Relaxed structures: Fd-3m LuRh2(110) on Fd-3m Ca2Nb2O7(110)

2 cells of LuRh2(110) on 1 of Ca2Nb2O7(110), with [001] along [1-10]; the film is strained by −0.3% and −0.3% in the plane and +0.5% along its normal. The learned potential PET-MAD placed the film on the substrate, for up to three pairs of terminations. DFT then relaxed up to 6 Å on each side of the interface, with the rest of the substrate held and the rest of the film rigid, and the same atoms of each slab alone.

The interface (20 Ca, 20 Lu, 20 Nb, 70 O and 40 Rh atoms), relaxed in r2SCAN+rVV10:
170
Lattice="7.3645 0 0 0 10.415 0 0 0 46.08" pbc="T T F"
O 1.492 2.868 6.885
O 5.863 2.868 6.892
Nb 7.36 3.786 7.385
Ca 3.673 4.006 7.441
O 1.39 5.416 7.654
O 5.986 5.421 7.653
O 3.684 6.147 8.842
Ca 1.875 1.319 9.093
Ca 5.483 1.318 9.096
O 0 7.291 9.117
O 3.678 2.783 9.163
O 0.001 3.284 9.195
Nb 1.745 6.417 9.209
Nb 5.614 6.416 9.21
O 3.681 10.117 9.153
O 7.363 0.307 9.363
O 2.253 7.931 10.365
O 5.115 7.932 10.368
O 1.471 5.232 10.602
O 5.891 5.231 10.602
Nb 3.682 9.238 10.746
Ca 0.001 9.172 10.904
Nb 0 3.808 11.085
Ca 3.682 3.805 11.127
O 2.259 0.065 11.422
O 5.102 0.066 11.425
O 1.462 2.675 11.397
O 5.9 2.676 11.395
O 0 0.596 12.829
Nb 1.841 1.302 12.829
Nb 5.523 1.302 12.829
O 3.682 2.008 12.829
O 0 4.612 12.829
O 3.682 5.207 12.829
Ca 1.841 6.509 12.829
Ca 5.523 6.509 12.829
O 0 7.811 12.829
O 3.682 8.407 12.829
O 2.262 0 14.249
O 5.102 0 14.249
O 1.42 2.604 14.249
O 5.945 2.604 14.249
Nb 0 3.906 14.67
Ca 3.682 3.906 14.67
Ca 0 9.113 14.67
Nb 3.682 9.113 14.67
O 1.42 5.207 15.092
O 5.945 5.207 15.092
O 2.262 7.811 15.092
O 5.102 7.811 15.092
O 0 0 16.511
Ca 1.841 1.302 16.511
Ca 5.523 1.302 16.511
O 3.682 2.604 16.511
O 0 3.2 16.511
O 3.682 5.803 16.511
Nb 1.841 6.509 16.511
Nb 5.523 6.509 16.511
O 0 7.215 16.511
O 3.682 9.819 16.511
O 1.42 5.207 17.931
O 5.945 5.207 17.931
O 2.262 7.811 17.931
O 5.102 7.811 17.931
Nb 0 3.906 18.353
Ca 3.682 3.906 18.353
Ca 0 9.113 18.353
Nb 3.682 9.113 18.353
O 2.262 0 18.774
O 5.102 0 18.774
O 1.42 2.604 18.774
O 5.945 2.604 18.774
Nb 5.569 1.24 20.15
O 3.679 5.308 20.103
Ca 1.84 6.584 20.087
O 0.013 0.638 20.194
Nb 1.917 1.284 20.153
O 3.701 2.063 20.185
O 0.041 4.677 20.178
Ca 5.491 6.634 20.154
O 3.655 8.495 20.22
O 0.005 7.893 20.267
O 2.2 0.049 21.62
O 5.127 0.045 21.61
O 1.449 2.672 21.555
O 5.922 2.657 21.61
Ca 3.703 3.907 21.772
Nb 7.364 3.849 22.003
Ca 0.003 9.134 22.144
O 5.874 5.317 22.339
Nb 3.659 9.216 22.296
O 1.541 5.294 22.419
O 5.119 7.95 22.63
O 2.219 7.951 22.771
Ca 5.357 1.397 23.581
Ca 1.91 1.521 23.644
O 3.669 2.89 23.739
O 0.169 3.391 23.799
Nb 5.603 6.419 23.824
O 3.65 10.194 23.83
Nb 1.738 6.4 23.862
O 7.363 0.168 23.983
O 7.353 7.242 24.044
O 3.677 6.208 24.208
O 5.953 5.022 25.064
Ca 3.786 4.233 25.41
O 1.451 5.294 25.537
O 6.068 2.103 25.603
Nb 7.19 3.609 25.903
Lu 7.364 0.372 25.996
O 1.366 2.094 25.975
Rh 5.373 2.151 27.571
Lu 1.114 6.034 27.571
Rh 5.606 7.442 27.632
Rh 5.712 4.945 27.655
Lu 2.382 2.558 27.761
Lu 2.856 8.886 27.777
Rh 5.544 9.933 27.768
Rh 3.709 6.191 28.74
Rh 0.235 8.678 28.685
Rh 0.138 3.537 28.765
Rh 3.854 0.813 29.073
Lu 6.76 0.921 29.893
Lu 4.673 3.524 30.024
Rh 1.948 4.77 30.118
Lu 6.581 6.086 30.148
Rh 1.927 7.356 30.229
Lu 4.781 8.684 30.221
Rh 1.968 9.956 30.24
Rh 1.927 2.154 30.352
Rh 0.029 3.508 31.428
Rh 3.83 6.079 31.396
Rh 0.027 8.666 31.378
Rh 3.83 0.878 31.54
Lu 1.017 0.881 32.775
Rh 5.627 2.183 32.773
Lu 2.866 3.487 32.774
Rh 5.624 4.787 32.772
Lu 1.017 6.089 32.775
Rh 5.627 7.39 32.773
Lu 2.866 8.694 32.774
Rh 5.624 9.994 32.772
Rh 3.785 0.884 34.084
Rh 0.101 3.487 34.084
Rh 3.785 6.091 34.084
Rh 0.101 8.694 34.084
Rh 1.941 2.183 35.391
Rh 1.944 4.788 35.395
Rh 1.941 7.391 35.391
Rh 1.944 9.995 35.395
Lu 6.549 0.881 35.452
Lu 4.697 3.482 35.453
Lu 6.549 6.088 35.452
Lu 4.697 8.689 35.453
Rh 3.783 0.881 36.679
Rh 0.102 3.485 36.677
Rh 3.783 6.088 36.679
Rh 0.102 8.692 36.677
Rh 5.628 2.179 37.985
Rh 5.619 4.782 37.983
Rh 5.628 7.386 37.985
Rh 5.619 9.989 37.983
Lu 0.931 0.874 38.174
Lu 2.951 3.481 38.17
Lu 0.931 6.081 38.174
Lu 2.951 8.688 38.17
Rh 3.521 0.88 39.185
Rh 0.365 3.48 39.183
Rh 3.521 6.088 39.185
Rh 0.365 8.687 39.183

The strained slab of Fd-3m LuRh2(110) alone (20 Lu and 40 Rh atoms), relaxed in r2SCAN+rVV10:
60
Lattice="7.3645 0 0 0 10.415 0 0 0 25.6" pbc="T T F"
Lu 0.89 0.907 7.075
Rh 5.62 2.208 7.116
Lu 2.982 3.51 7.076
Rh 5.619 4.812 7.116
Lu 0.89 6.114 7.075
Rh 5.62 7.416 7.116
Lu 2.982 8.718 7.076
Rh 5.619 10.019 7.116
Rh 3.682 0.907 8.12
Rh 0.192 3.511 8.12
Rh 3.683 6.114 8.12
Rh 0.192 8.719 8.12
Rh 1.936 2.208 9.538
Rh 1.938 4.812 9.537
Rh 1.937 7.416 9.537
Rh 1.938 10.019 9.538
Lu 6.498 0.906 9.57
Lu 4.741 3.51 9.57
Lu 6.498 6.114 9.571
Lu 4.741 8.718 9.57
Rh 3.819 0.908 10.771
Rh 0.056 3.511 10.771
Rh 3.819 6.116 10.771
Rh 0.056 8.719 10.771
Lu 1.012 0.907 12.127
Rh 5.621 2.208 12.125
Lu 2.861 3.513 12.126
Rh 5.618 4.812 12.124
Lu 1.012 6.114 12.127
Rh 5.621 7.416 12.125
Lu 2.861 8.72 12.126
Rh 5.618 10.02 12.124
Rh 3.779 0.909 13.436
Rh 0.096 3.512 13.436
Rh 3.779 6.117 13.436
Rh 0.096 8.72 13.436
Rh 1.936 2.209 14.743
Rh 1.938 4.813 14.747
Rh 1.936 7.416 14.743
Rh 1.938 10.021 14.747
Lu 6.544 0.906 14.804
Lu 4.692 3.507 14.805
Lu 6.544 6.114 14.804
Lu 4.692 8.715 14.805
Rh 3.777 0.906 16.031
Rh 0.097 3.51 16.029
Rh 3.777 6.114 16.031
Rh 0.097 8.717 16.029
Rh 5.622 2.204 17.337
Rh 5.614 4.808 17.335
Rh 5.622 7.412 17.337
Rh 5.614 10.015 17.335
Lu 0.926 0.899 17.526
Lu 2.946 3.506 17.523
Lu 0.926 6.107 17.526
Lu 2.946 8.714 17.523
Rh 3.516 0.906 18.538
Rh 0.36 3.505 18.535
Rh 3.516 6.113 18.538
Rh 0.36 8.713 18.535

The interface (20 Ca, 20 Lu, 20 Nb, 70 O and 40 Rh atoms), relaxed in r2SCAN+rVV10:
170
Lattice="7.3645 0 0 0 10.415 0 0 0 46.08" pbc="T T F"
O 1.492 2.868 6.595
O 5.863 2.868 6.603
Nb 7.36 3.786 7.096
Ca 3.673 4.006 7.151
O 1.39 5.416 7.365
O 5.986 5.421 7.364
O 3.684 6.147 8.553
Ca 1.875 1.319 8.804
Ca 5.483 1.318 8.807
O 0 7.291 8.828
O 3.678 2.783 8.874
O 0.001 3.284 8.905
Nb 1.745 6.417 8.919
Nb 5.614 6.416 8.921
O 3.681 10.117 8.864
O 7.363 0.307 9.073
O 2.253 7.931 10.076
O 5.115 7.932 10.079
O 1.471 5.232 10.312
O 5.891 5.231 10.313
Nb 3.682 9.238 10.457
Ca 0.001 9.172 10.615
Nb 0 3.808 10.795
Ca 3.682 3.805 10.837
O 2.259 0.065 11.132
O 5.102 0.066 11.135
O 1.462 2.675 11.108
O 5.9 2.676 11.105
O 0 0.596 12.54
Nb 1.841 1.302 12.54
Nb 5.523 1.302 12.54
O 3.682 2.008 12.54
O 0 4.612 12.54
O 3.682 5.207 12.54
Ca 1.841 6.509 12.54
Ca 5.523 6.509 12.54
O 0 7.811 12.54
O 3.682 8.407 12.54
O 2.262 0 13.96
O 5.102 0 13.96
O 1.42 2.604 13.96
O 5.945 2.604 13.96
Nb 0 3.906 14.381
Ca 3.682 3.906 14.381
Ca 0 9.113 14.381
Nb 3.682 9.113 14.381
O 1.42 5.207 14.802
O 5.945 5.207 14.802
O 2.262 7.811 14.802
O 5.102 7.811 14.802
O 0 0 16.222
Ca 1.841 1.302 16.222
Ca 5.523 1.302 16.222
O 3.682 2.604 16.222
O 0 3.2 16.222
O 3.682 5.803 16.222
Nb 1.841 6.509 16.222
Nb 5.523 6.509 16.222
O 0 7.215 16.222
O 3.682 9.819 16.222
O 1.42 5.207 17.642
O 5.945 5.207 17.642
O 2.262 7.811 17.642
O 5.102 7.811 17.642
Nb 0 3.906 18.063
Ca 3.682 3.906 18.063
Ca 0 9.113 18.063
Nb 3.682 9.113 18.063
O 2.262 0 18.484
O 5.102 0 18.484
O 1.42 2.604 18.484
O 5.945 2.604 18.484
Ca 1.889 6.635 19.81
O 7.347 0.62 19.888
Nb 1.795 1.249 19.902
Nb 5.461 1.272 19.858
O 3.674 2.031 19.891
O 0.009 4.678 19.917
O 3.679 5.263 19.881
Ca 5.482 6.631 19.924
O 0.007 7.854 19.941
O 3.689 8.45 19.904
O 2.263 0.015 21.302
O 5.14 0.016 21.316
O 1.417 2.663 21.295
O 5.902 2.657 21.282
Ca 3.655 3.826 21.567
Nb 7.29 3.87 21.675
Ca 0.009 9.134 21.858
Nb 3.728 9.204 21.974
O 5.96 5.27 22.247
O 1.49 5.175 22.312
O 5.1 7.847 22.35
O 2.22 7.871 22.31
Ca 5.528 1.275 23.421
O 0.034 0.189 23.459
Ca 1.908 1.303 23.457
O 3.76 2.733 23.47
O 7.313 3.164 23.525
Nb 1.777 6.496 23.539
O 3.694 10.053 23.557
Nb 5.582 6.477 23.715
O 0.004 7.261 23.8
O 3.631 6.165 23.962
O 5.87 4.883 24.857
Ca 3.6 3.931 25.237
Nb 0.228 3.808 25.296
O 1.386 5.417 25.328
O 1.64 2.506 25.516
O 6.582 2.576 26.367
Rh 5.58 6.043 26.558
Rh 5.233 0.926 26.699
Lu 0.917 1.345 27.188
Lu 0.891 6.22 27.43
Lu 6.086 8.925 27.678
Rh 3.495 7.595 27.775
Rh 3.324 10.132 27.895
Rh 3.386 2.385 28.016
Rh 3.438 4.992 28.049
Lu 6.031 3.669 28.107
Rh 1.377 8.774 28.881
Rh 1.41 3.705 29
Rh 5.294 6.389 29.108
Rh 5.148 0.996 29.216
Lu 2.292 1.025 30.262
Lu 2.379 6.297 30.326
Lu 4.246 8.884 30.342
Rh 6.991 2.344 30.433
Rh 7.029 10.147 30.394
Lu 4.164 3.639 30.515
Rh 7.015 4.992 30.48
Rh 7.035 7.586 30.503
Rh 1.566 8.876 31.638
Rh 5.147 1.024 31.707
Rh 1.498 3.649 31.691
Rh 5.128 6.279 31.668
Lu 0.586 1.05 32.998
Rh 3.343 2.35 32.996
Lu 6.102 3.652 32.998
Rh 3.346 4.953 32.997
Lu 0.586 6.258 32.998
Rh 3.343 7.557 32.996
Lu 6.102 8.86 32.998
Rh 3.346 10.161 32.997
Rh 5.201 1.049 34.265
Rh 5.201 6.256 34.265
Rh 1.522 3.653 34.362
Rh 1.522 8.861 34.362
Lu 2.416 1.044 35.603
Rh 7.02 2.353 35.613
Lu 4.246 3.65 35.605
Rh 7.015 4.944 35.613
Lu 2.416 6.252 35.603
Rh 7.02 7.561 35.613
Lu 4.246 8.858 35.605
Rh 7.015 10.152 35.613
Rh 5.147 1.048 36.822
Rh 5.147 6.256 36.822
Rh 1.427 3.649 37.047
Rh 1.427 8.857 37.047
Rh 3.351 2.344 38.098
Rh 3.356 4.95 38.095
Rh 3.351 7.551 38.098
Rh 3.356 10.157 38.095
Lu 0.625 1.044 38.182
Lu 0.625 6.251 38.182
Lu 5.931 3.644 38.288
Lu 5.931 8.852 38.288
Rh 5.511 1.043 39.327
Rh 5.511 6.25 39.327

The strained slab of Fd-3m LuRh2(110) alone (20 Lu and 40 Rh atoms), relaxed in r2SCAN+rVV10:
60
Lattice="7.3645 0 0 0 10.415 0 0 0 25.92" pbc="T T F"
Rh 5.49 1.07 6.627
Rh 5.489 6.278 6.627
Lu 5.902 3.673 7.673
Lu 5.903 8.881 7.674
Lu 0.579 1.07 7.8
Lu 0.578 6.277 7.801
Rh 3.332 2.365 7.885
Rh 3.333 4.981 7.885
Rh 3.331 7.572 7.885
Rh 3.333 10.189 7.885
Rh 1.407 3.675 8.959
Rh 1.407 8.883 8.959
Rh 5.146 1.071 9.148
Rh 5.146 6.279 9.148
Lu 2.394 1.072 10.343
Lu 2.394 6.28 10.342
Rh 6.994 2.375 10.373
Lu 4.224 3.676 10.352
Rh 6.996 4.979 10.374
Rh 6.994 7.583 10.373
Lu 4.224 8.883 10.352
Rh 6.996 10.186 10.373
Rh 1.496 3.676 11.636
Rh 1.495 8.883 11.636
Rh 5.132 1.072 11.673
Rh 5.132 6.279 11.672
Lu 0.561 1.073 12.971
Rh 3.318 2.372 12.969
Lu 6.076 3.675 12.972
Rh 3.321 4.976 12.97
Lu 0.561 6.28 12.971
Rh 3.318 7.58 12.969
Lu 6.076 8.882 12.972
Rh 3.321 10.183 12.97
Rh 5.176 1.071 14.238
Rh 5.176 6.279 14.238
Rh 1.497 3.675 14.335
Rh 1.497 8.883 14.335
Lu 2.391 1.067 15.576
Rh 6.995 2.376 15.586
Lu 4.221 3.673 15.578
Rh 6.989 4.966 15.587
Lu 2.391 6.274 15.576
Rh 6.995 7.583 15.586
Lu 4.221 8.88 15.578
Rh 6.989 10.174 15.587
Rh 5.122 1.071 16.795
Rh 5.122 6.278 16.795
Rh 1.402 3.672 17.021
Rh 1.402 8.879 17.021
Rh 3.326 2.367 18.072
Rh 3.33 4.972 18.068
Rh 3.326 7.574 18.072
Rh 3.33 10.18 18.068
Lu 0.6 1.066 18.155
Lu 0.6 6.274 18.155
Lu 5.905 3.667 18.261
Lu 5.905 8.874 18.261
Rh 5.486 1.065 19.3
Rh 5.486 6.273 19.3

The interface (20 Ca, 20 Lu, 20 Nb, 70 O and 40 Rh atoms), relaxed in r2SCAN+rVV10:
170
Lattice="7.3645 0 0 0 10.415 0 0 0 46.08" pbc="T T F"
O 1.492 2.868 7.01
O 5.863 2.868 7.017
Nb 7.36 3.786 7.51
Ca 3.673 4.006 7.565
O 1.39 5.416 7.779
O 5.986 5.421 7.778
O 3.684 6.147 8.967
Ca 1.875 1.319 9.218
Ca 5.483 1.318 9.221
O 0 7.291 9.242
O 3.678 2.783 9.288
O 0.001 3.284 9.319
Nb 1.745 6.417 9.333
Nb 5.614 6.416 9.335
O 3.681 10.117 9.278
O 7.363 0.307 9.488
O 2.253 7.931 10.49
O 5.115 7.932 10.493
O 1.471 5.232 10.726
O 5.891 5.231 10.727
Nb 3.682 9.238 10.871
Ca 0.001 9.172 11.029
Nb 0 3.808 11.209
Ca 3.682 3.805 11.252
O 2.259 0.065 11.546
O 5.102 0.066 11.549
O 1.462 2.675 11.522
O 5.9 2.676 11.52
O 0 0.596 12.954
Nb 1.841 1.302 12.954
Nb 5.523 1.302 12.954
O 3.682 2.008 12.954
O 0 4.612 12.954
O 3.682 5.207 12.954
Ca 1.841 6.509 12.954
Ca 5.523 6.509 12.954
O 0 7.811 12.954
O 3.682 8.407 12.954
O 2.262 0 14.374
O 5.102 0 14.374
O 1.42 2.604 14.374
O 5.945 2.604 14.374
Nb 0 3.906 14.795
Ca 3.682 3.906 14.795
Ca 0 9.113 14.795
Nb 3.682 9.113 14.795
O 1.42 5.207 15.216
O 5.945 5.207 15.216
O 2.262 7.811 15.216
O 5.102 7.811 15.216
O 0 0 16.636
Ca 1.841 1.302 16.636
Ca 5.523 1.302 16.636
O 3.682 2.604 16.636
O 0 3.2 16.636
O 3.682 5.803 16.636
Nb 1.841 6.509 16.636
Nb 5.523 6.509 16.636
O 0 7.215 16.636
O 3.682 9.819 16.636
O 1.42 5.207 18.056
O 5.945 5.207 18.056
O 2.262 7.811 18.056
O 5.102 7.811 18.056
Nb 0 3.906 18.477
Ca 3.682 3.906 18.477
Ca 0 9.113 18.477
Nb 3.682 9.113 18.477
O 2.262 0 18.899
O 5.102 0 18.899
O 1.42 2.604 18.899
O 5.945 2.604 18.899
Ca 1.864 6.614 20.239
O 7.358 0.631 20.294
Nb 1.796 1.239 20.28
Nb 5.445 1.27 20.283
O 3.676 2.048 20.292
O 0.035 4.681 20.314
O 3.672 5.275 20.26
Ca 5.474 6.642 20.257
O 3.674 8.483 20.315
O 0.003 7.873 20.358
O 2.267 0.053 21.722
O 5.139 0.057 21.741
O 1.471 2.653 21.74
O 5.943 2.654 21.686
Ca 3.693 3.859 21.971
Nb 0.012 3.801 22.068
Ca 0.016 9.176 22.287
O 5.833 5.272 22.444
Nb 3.683 9.295 22.439
O 1.502 5.251 22.602
O 5.085 7.933 22.733
O 2.25 7.971 22.849
O 0.081 0.314 23.802
Nb 5.581 6.429 23.83
O 3.833 2.814 23.902
O 7.251 3.454 23.92
Ca 1.945 1.401 23.988
Ca 5.581 1.363 23.971
Nb 1.761 6.469 23.951
O 7.326 7.263 23.992
O 3.728 10.152 24.017
O 3.674 6.121 24.262
O 5.925 5.389 25.448
Ca 3.78 4.002 25.681
O 1.399 5.68 25.701
O 1.608 2.879 25.771
Nb 7.344 3.9 25.859
O 6.013 2.689 26.404
Rh 5.796 5.835 27.5
Rh 1.643 8.786 27.514
Rh 5.654 0.914 27.605
Rh 1.69 3.292 27.747
Lu 1.276 6.057 27.851
Lu 6.413 8.504 28.604
Lu 0.961 0.74 28.725
Lu 6.376 3.41 28.743
Rh 3.7 7.286 28.76
Rh 3.786 9.851 28.778
Rh 3.691 4.66 28.859
Rh 3.743 2.047 28.973
Rh 5.537 6.021 30.095
Rh 1.842 8.57 30.075
Rh 5.581 0.683 30.16
Rh 1.895 3.345 30.243
Lu 2.645 5.987 31.18
Lu 4.614 8.543 31.3
Lu 2.792 0.73 31.352
Rh 0.001 2.062 31.41
Lu 4.605 3.392 31.401
Rh 7.321 4.66 31.446
Rh 7.358 7.281 31.387
Rh 0.046 9.864 31.405
Rh 5.549 0.735 32.74
Rh 5.536 5.995 32.743
Rh 1.882 8.554 32.706
Rh 1.787 3.384 32.8
Lu 0.935 0.76 33.989
Rh 3.692 2.06 33.987
Lu 6.451 3.362 33.989
Rh 3.695 4.663 33.988
Lu 0.935 5.968 33.989
Rh 3.692 7.267 33.987
Lu 6.451 8.57 33.989
Rh 3.695 9.871 33.988
Rh 5.511 0.76 35.345
Rh 1.878 3.362 35.346
Rh 5.511 5.967 35.345
Rh 1.878 8.57 35.346
Lu 2.805 0.753 36.53
Lu 4.58 3.36 36.529
Lu 2.805 5.961 36.53
Lu 4.58 8.567 36.529
Rh 0.017 2.054 36.578
Rh 0.008 4.658 36.574
Rh 0.017 7.262 36.578
Rh 0.008 9.866 36.574
Rh 5.61 0.757 37.998
Rh 1.779 3.361 38.002
Rh 5.61 5.964 37.998
Rh 1.779 8.568 38.002
Lu 1.063 0.758 39.047
Rh 3.695 2.056 39.026
Lu 6.318 3.357 39.049
Rh 3.696 4.661 39.026
Lu 1.063 5.965 39.047
Rh 3.695 7.264 39.026
Lu 6.318 8.565 39.049
Rh 3.696 9.868 39.026

The strained slab of Fd-3m LuRh2(110) alone (20 Lu and 40 Rh atoms), relaxed in r2SCAN+rVV10:
60
Lattice="7.3645 0 0 0 10.415 0 0 0 25.6" pbc="T T F"
Rh 5.806 0.778 7.087
Rh 1.617 3.381 7.088
Rh 5.806 5.987 7.087
Rh 1.617 8.59 7.089
Lu 1.025 0.778 8.105
Lu 6.394 3.382 8.101
Lu 1.026 5.985 8.102
Lu 6.396 8.589 8.103
Rh 3.711 2.081 8.276
Rh 3.712 4.685 8.277
Rh 3.71 7.288 8.276
Rh 3.712 9.893 8.278
Rh 5.549 0.782 9.616
Rh 1.875 3.386 9.616
Rh 5.548 5.99 9.616
Rh 1.875 8.593 9.617
Lu 2.795 0.785 10.783
Lu 4.629 3.388 10.782
Lu 2.794 5.992 10.782
Lu 4.628 8.595 10.782
Rh 0.028 2.088 10.873
Rh 0.031 4.692 10.873
Rh 0.027 7.296 10.873
Rh 0.031 9.9 10.873
Rh 5.56 0.785 12.207
Rh 1.863 3.389 12.208
Rh 5.56 5.992 12.207
Rh 1.863 8.597 12.209
Lu 0.953 0.786 13.457
Rh 3.71 2.086 13.455
Lu 6.469 3.388 13.457
Rh 3.713 4.689 13.456
Lu 0.953 5.994 13.457
Rh 3.71 7.293 13.455
Lu 6.469 8.595 13.457
Rh 3.713 9.896 13.456
Rh 5.529 0.785 14.813
Rh 1.896 3.388 14.814
Rh 5.529 5.993 14.813
Rh 1.896 8.595 14.814
Lu 2.823 0.779 15.998
Rh 0.035 2.08 16.046
Lu 4.599 3.385 15.997
Rh 0.026 4.684 16.042
Lu 2.823 5.987 15.998
Rh 0.035 7.288 16.046
Lu 4.599 8.593 15.997
Rh 0.026 9.891 16.042
Rh 5.628 0.782 17.466
Rh 1.797 3.386 17.47
Rh 5.628 5.99 17.466
Rh 1.797 8.594 17.47
Lu 1.082 0.783 18.515
Rh 3.713 2.082 18.494
Lu 6.336 3.383 18.517
Rh 3.714 4.686 18.494
Lu 1.082 5.991 18.515
Rh 3.713 7.29 18.494
Lu 6.336 8.59 18.517
Rh 3.714 9.894 18.494
